Relaxed structures: Pm-3m RbAu(110) on I23 Bi12GeO20(110)

6 cells of RbAu(110) on 2 of Bi12GeO20(110), with [1-12] along [001]; the film is strained by +2.0% and +2.0% in the plane and −0.9% along its normal. The learned potential PET-MAD placed the film on the substrate, for up to three pairs of terminations. DFT then relaxed up to 6 Å on each side of the interface, with the rest of the substrate held and the rest of the film rigid, and the same atoms of each slab alone.

The interface (48 Au, 72 Bi, 6 Ge, 120 O and 48 Rb atoms), relaxed in r2SCAN+rVV10:
294
Lattice="5.8386 8.257 0 -11.6771 8.257 0 0 0 56" pbc="T T F"
Bi -4.772 3.894 6.712
Bi -7.691 12.151 6.712
O -4.179 6.088 7.015
O -7.098 14.345 7.015
O -6.547 4.739 7.317
O 2.211 4.739 7.317
O -1.004 3.807 7.409
O -3.924 12.064 7.409
O -6.65 8.01 7.549
O 2.108 8.01 7.549
Bi -2.138 5.677 7.852
Bi -8.716 8.464 7.907
Bi 0.042 8.464 7.907
Bi -5.057 13.934 7.852
O -8.189 10.465 8.062
O 0.569 10.465 8.062
O -3.513 4.147 8.496
Bi -5.798 6.446 8.538
Bi 2.959 6.446 8.538
O -6.432 12.404 8.496
Bi 0.623 3.513 8.654
O -10.964 9.146 8.671
O -2.206 9.146 8.671
Bi -2.296 11.77 8.654
Bi -2.677 2.1 9.014
Bi -5.596 10.357 9.014
O 0.503 5.673 9.181
O -2.417 13.93 9.181
O -2.38 6.574 9.937
O -5.299 14.831 9.937
Ge -11.633 8.309 10.038
O -8.313 8.289 10.009
Ge -2.875 8.309 10.038
O 0.444 8.289 10.009
O -1.134 3.202 10.106
O -4.635 8.327 10.073
O 4.123 8.327 10.073
O -4.053 11.459 10.106
O -6.586 10.636 10.883
O 2.172 10.636 10.883
Bi -8.677 6.318 11.104
Bi 0.081 6.318 11.104
Bi -8.703 10.12 11.189
Bi 0.055 10.12 11.189
Bi -3.873 4.929 11.425
Bi -6.792 13.186 11.425
O -11.044 9.001 11.548
O -2.286 9.001 11.548
O -6.584 6.314 11.71
O 2.174 6.314 11.71
O 0.747 4.045 11.936
O -2.173 12.302 11.936
Bi -0.931 2.827 12.234
Bi -3.85 11.084 12.234
Bi -5.719 8.068 12.449
Bi 3.039 8.068 12.449
O -2.151 4.652 12.591
O -5.07 12.909 12.591
O -5.07 3.736 12.818
O -8.164 8.835 12.765
O 0.594 8.834 12.765
O -7.99 11.992 12.818
O -4.062 6.641 12.856
O 4.696 6.641 12.856
Bi -2.164 7.536 13.593
Bi -5.083 15.793 13.593
Bi 1.988 4.601 13.67
Bi -0.931 12.858 13.67
O -0.627 0.593 14.446
O 1.776 2.512 14.407
O -3.546 8.85 14.446
O -1.143 10.769 14.407
O -6.465 7.633 14.499
O 2.293 7.633 14.499
O -0.735 3.651 14.672
O -3.655 11.908 14.672
Bi -8.002 9.683 14.815
Bi 0.756 9.683 14.815
Bi -2.863 4.193 15.03
Bi -5.782 12.45 15.03
O -2.325 6.185 15.353
O -5.245 14.442 15.353
O -9.384 8.287 15.526
O -0.627 8.287 15.526
Bi 0.119 2.151 15.848
O -5.248 4.964 15.76
O 3.51 4.964 15.76
Bi -2.8 10.408 15.848
Bi -5.083 7.552 16.063
Bi 3.675 7.552 16.063
Bi -8.639 6.295 16.174
Bi 0.119 6.295 16.174
O -5.245 9.751 16.353
O 3.513 9.751 16.353
Ge -5.839 4.128 17.207
O -2.41 4.128 17.207
O 1.147 4.128 17.207
Ge 2.919 4.129 17.207
O -6.981 7.361 17.207
O 1.776 7.361 17.207
O -8.167 10.715 17.207
O 0.591 10.715 17.207
O -5.329 12.385 17.207
O -1.772 12.385 17.207
O -0.735 6.563 18.061
O -3.655 14.82 18.061
Bi -2.863 2.211 18.24
Bi -5.782 10.468 18.24
Bi -2.863 5.982 18.352
Bi -5.782 14.239 18.352
Bi -9.689 9.086 18.567
Bi -0.931 9.086 18.567
O -5.248 4.964 18.654
O 3.51 4.964 18.654
O -0.735 2.172 18.888
O -3.655 10.429 18.888
O -5.07 8.126 19.061
O 3.687 8.126 19.061
Bi -6.77 6.955 19.384
Bi 1.988 6.955 19.384
Bi 0.119 3.94 19.6
Bi -2.8 12.197 19.6
O -7.99 8.781 19.742
O 0.768 8.781 19.742
O -2.325 4.706 19.916
O -5.245 12.963 19.916
O 1.776 2.512 20.007
O -10.909 7.864 19.968
O -2.151 7.864 19.968
O -1.143 10.769 20.007
Bi -8.002 11.665 20.744
Bi 0.756 11.665 20.744
Bi -3.85 8.729 20.821
Bi 4.907 8.729 20.821
O -0.627 3.505 21.649
O -6.465 4.722 21.597
O 2.293 4.722 21.597
O -4.062 6.641 21.558
O 4.696 6.641 21.558
O -3.546 11.762 21.649
O -6.574 7.78 21.823
O 2.184 7.78 21.823
Bi -2.164 5.554 21.965
Bi -5.083 13.811 21.965
Bi -8.701 8.321 22.181
Bi 0.056 8.321 22.181
O -8.138 10.315 22.485
O 0.567 10.312 22.494
O -3.543 4.165 22.676
O -6.453 12.415 22.696
O -11.061 9.027 22.852
O -2.4 9.06 22.912
Bi -5.736 6.252 22.973
Bi 3.069 6.314 23.009
Bi 0.786 3.427 23.19
Bi -2.157 11.698 23.215
Bi -2.829 2.131 23.344
Bi -5.739 10.442 23.339
O 0.558 5.602 23.543
O -2.316 13.892 23.495
O 4.054 8.282 24.246
Ge -0.024 0.03 24.332
O -1.125 3.163 24.316
O -8.237 8.281 24.297
O -4.056 11.52 24.342
O -2.34 6.599 24.391
O 0.452 8.247 24.352
Ge -2.867 8.29 24.426
O -5.328 14.848 24.424
O -4.648 8.307 24.569
O -6.477 10.588 25.277
O 2.272 10.615 25.284
Bi -8.642 6.42 25.397
Bi -0.069 6.361 25.377
Bi -8.586 10.044 25.582
Bi 0.151 10.023 25.609
O 0.58 0.956 25.697
Bi -3.829 5.004 25.83
O -2.206 9.195 25.774
Bi -6.665 13.382 25.821
O -6.493 6.377 25.858
O 0.726 3.952 26.163
O 2.103 6.271 26.184
O -2.123 12.349 26.165
Bi -0.991 2.72 26.41
Bi -3.827 11.16 26.469
Bi -5.548 8.047 26.644
O -2.041 4.599 26.825
O -4.931 12.955 26.907
O -8.118 8.641 27.014
O -3.942 6.704 27.09
O 0.631 8.73 27.138
Bi 2.945 7.965 27.173
O -6.963 14.886 27.245
O -8.022 11.968 27.357
O -5.09 3.888 27.47
Bi 1.875 4.684 27.797
Bi -1.064 13.072 28.003
Rb -10.592 7.946 28.114
Rb -1.837 7.975 28.227
Rb -3.095 4.915 29.263
Rb -7.789 9.909 29.287
Rb -6.178 13.257 29.325
Rb 0.796 10.143 29.423
Au -2.586 11.169 29.414
Au 0.183 2.926 29.56
Au 2.251 6.955 29.702
Au -5.82 7.104 29.711
Au -4.497 9.464 30.21
Au 0.645 5.315 31.127
Au -9.979 7.174 31.767
Au -1.382 3.757 31.875
Au -2.28 9.936 31.949
Au 3.327 5.555 31.99
Rb 4.443 8.744 31.96
Au -6.398 8.62 32.135
Rb -1.375 13.336 32.156
Au -4.07 3.235 32.317
Rb -3.423 6.71 32.377
Rb -9.45 10.627 32.378
Rb 0.539 8.21 32.538
Rb -5.181 11.957 32.461
Au 0.543 1.694 35.084
Rb -2.376 3.758 35.084
Rb 1.516 5.134 35.084
Au -5.295 5.822 35.084
Au -1.403 7.199 35.084
Rb -8.215 7.887 35.084
Au 2.489 8.575 35.084
Rb -4.322 9.263 35.084
Rb -0.43 10.639 35.084
Au -7.242 11.327 35.084
Au -3.349 12.703 35.084
Rb -6.269 14.767 35.084
Rb -1.403 1.006 37.919
Au -4.322 3.07 37.919
Au -0.43 4.446 37.919
Rb -7.242 5.134 37.919
Au 3.462 5.822 37.919
Rb -3.349 6.511 37.919
Au -10.161 7.199 37.919
Rb 0.543 7.887 37.919
Au -6.269 8.575 37.919
Au -2.376 9.951 37.919
Rb -9.188 10.639 37.919
Rb -5.295 12.015 37.919
Au 0.543 1.694 40.754
Rb -2.376 3.758 40.754
Rb 1.516 5.134 40.754
Au -5.295 5.822 40.754
Au -1.403 7.199 40.754
Rb -8.215 7.887 40.754
Au 2.489 8.575 40.754
Rb -4.322 9.263 40.754
Rb -0.43 10.639 40.754
Au -7.242 11.327 40.754
Au -3.349 12.703 40.754
Rb -6.269 14.767 40.754
Rb -1.403 1.006 43.589
Au -4.322 3.07 43.589
Au -0.43 4.446 43.589
Rb -7.242 5.134 43.589
Au 3.462 5.822 43.589
Rb -3.349 6.511 43.589
Au -10.161 7.199 43.589
Rb 0.543 7.887 43.589
Au -6.269 8.575 43.589
Au -2.376 9.951 43.589
Rb -9.188 10.639 43.589
Rb -5.295 12.015 43.589
Au 0.543 1.694 46.445
Rb -2.379 3.758 46.375
Rb 1.513 5.134 46.375
Au -5.296 5.823 46.445
Au -1.404 7.199 46.445
Rb -8.218 7.886 46.375
Au 2.489 8.575 46.445
Rb -4.326 9.263 46.375
Rb -0.433 10.639 46.375
Au -7.242 11.327 46.445
Au -3.35 12.703 46.445
Rb -6.272 14.767 46.375
Au -4.321 3.066 49.092
Au -0.429 4.442 49.092
Au 3.463 5.818 49.092
Au -10.16 7.194 49.092
Au -6.267 8.57 49.092
Au -2.375 9.947 49.092
Rb -1.407 1.005 49.271
Rb -7.245 5.133 49.271
Rb -3.353 6.509 49.271
Rb 0.54 7.885 49.271
Rb -9.191 10.638 49.271
Rb -5.299 12.014 49.271

The strained slab of Pm-3m RbAu(110) alone (48 Au and 48 Rb atoms), relaxed in r2SCAN+rVV10:
96
Lattice="5.8386 8.257 0 -11.6771 8.257 0 0 0 33.6" pbc="T T F"
Rb -2.377 3.781 6.869
Rb 1.515 5.157 6.869
Rb -8.216 7.91 6.869
Rb -4.323 9.286 6.869
Rb -0.431 10.662 6.869
Rb -6.269 14.791 6.869
Au 0.541 1.72 7.041
Au -5.298 5.848 7.041
Au -1.405 7.224 7.041
Au 2.487 8.601 7.041
Au -7.244 11.353 7.041
Au -3.352 12.729 7.041
Au -4.319 3.088 9.69
Au -0.427 4.464 9.69
Au 3.465 5.84 9.69
Au -10.158 7.216 9.69
Au -6.265 8.592 9.69
Au -2.373 9.969 9.69
Rb -1.399 1.024 9.759
Rb -7.237 5.153 9.759
Rb -3.345 6.529 9.759
Rb 0.548 7.905 9.759
Rb -9.183 10.657 9.759
Rb -5.291 12.034 9.759
Au 0.55 1.713 12.544
Rb -2.369 3.777 12.544
Rb 1.523 5.153 12.544
Au -5.288 5.841 12.544
Au -1.396 7.217 12.544
Rb -8.208 7.906 12.544
Au 2.496 8.594 12.544
Rb -4.315 9.282 12.544
Rb -0.423 10.658 12.544
Au -7.234 11.346 12.544
Au -3.342 12.722 12.544
Rb -6.261 14.786 12.544
Rb -1.396 1.025 15.379
Au -4.315 3.089 15.379
Au -0.423 4.465 15.379
Rb -7.234 5.153 15.379
Au 3.47 5.841 15.379
Rb -3.342 6.529 15.379
Au -10.154 7.218 15.379
Rb 0.55 7.906 15.379
Au -6.261 8.594 15.379
Au -2.369 9.97 15.379
Rb -9.181 10.658 15.379
Rb -5.288 12.034 15.379
Au 0.55 1.713 18.214
Rb -2.369 3.777 18.214
Rb 1.523 5.153 18.214
Au -5.288 5.841 18.214
Au -1.396 7.217 18.214
Rb -8.208 7.906 18.214
Au 2.496 8.594 18.214
Rb -4.315 9.282 18.214
Rb -0.423 10.658 18.214
Au -7.234 11.346 18.214
Au -3.342 12.722 18.214
Rb -6.261 14.786 18.214
Rb -1.396 1.025 21.049
Au -4.315 3.089 21.049
Au -0.423 4.465 21.049
Rb -7.234 5.153 21.049
Au 3.47 5.841 21.049
Rb -3.342 6.529 21.049
Au -10.154 7.218 21.049
Rb 0.55 7.906 21.049
Au -6.261 8.594 21.049
Au -2.369 9.97 21.049
Rb -9.181 10.658 21.049
Rb -5.288 12.034 21.049
Rb -2.372 3.777 23.835
Rb 1.52 5.153 23.835
Rb -8.211 7.905 23.835
Rb -4.318 9.281 23.835
Rb -0.426 10.658 23.835
Rb -6.265 14.786 23.835
Au 0.55 1.713 23.905
Au -5.289 5.841 23.905
Au -1.396 7.218 23.905
Au 2.496 8.594 23.905
Au -7.235 11.346 23.905
Au -3.343 12.722 23.905
Au -4.314 3.085 26.552
Au -0.422 4.461 26.552
Au 3.471 5.837 26.552
Au -10.153 7.213 26.552
Au -6.26 8.589 26.552
Au -2.368 9.965 26.552
Rb -1.399 1.024 26.731
Rb -7.238 5.152 26.731
Rb -3.345 6.528 26.731
Rb 0.547 7.904 26.731
Rb -9.184 10.657 26.731
Rb -5.292 12.033 26.731
